Crystal record: PbZn2PBi (P4mm)

PbZn2PBi was modelled from PbZn2PAs (P4mm; itself a randomly generated crystal) by replacing As by Bi.

PBE: plane-wave DFT (VASP), gave the structure
PET-OMAD-S: machine-learned potential, relaxed for itself
SCAN: meta-GGA DFT (VASP), relaxed for itself

Computing times, on virtual CPUs of a shared server
Method | k-points | One run
PBE (VASP) | 8×8×5 | 60 s on 1 CPU
SCAN (VASP) | 8×8×5 | 4.4 min on 1 CPU
PET-OMAD-S | n/a | under 1 s on 1 CPU
One run is the wall time to compute the 5-atom cell from scratch, at fixed geometry with those k-points, plus any analysis of its bands, orbitals and charges, which differs between methods.

A machine-learned potential finds that this structure, once disturbed, distorts and gains at least 80 meV per atom. The density of states is a broadened average over interpolated bands, and can be 20% or more from the value at the Fermi level itself. The formation energy's elemental references include orthorhombic P.

data_PbZn2PBi
_symmetry_space_group_name_H-M 'P4mm'
_symmetry_Int_Tables_number 99
_cell_length_a 4.05
_cell_length_b 4.05
_cell_length_c 8.094
_cell_angle_alpha 90
_cell_angle_beta 90
_cell_angle_gamma 90
loop_
_atom_site_label
_atom_site_fract_x
_atom_site_fract_y
_atom_site_fract_z
P1 0 0 0.7963
Zn1 0 0.5 0.6019
Bi1 0.5 0.5 0.3567
Pb1 0.5 0.5 0.9433

Property | Method and value
Formation energy (eV/atom) | PBE gives 0.092, PET-OMAD-S gives 0.096
Volume per atom (Å³) | PBE gives 26.55, PET-OMAD-S gives 24.68, SCAN gives 25.25
Density of states at E_F (states/eV per atom) | PBE gives 0.41, SCAN gives 0.39

It has no band gap in PBE. With 11×11×7 k-points in place of 8×8×5, PBE gives a density of states at E_F of 0.51 states/eV per atom. Local-orbital PBE in the program CP2K has no result, as it failed a test of convergence.

At 0 K, PET-OMAD-S finds almost no stiffness against one strain. In PBE it is unstable against its elements.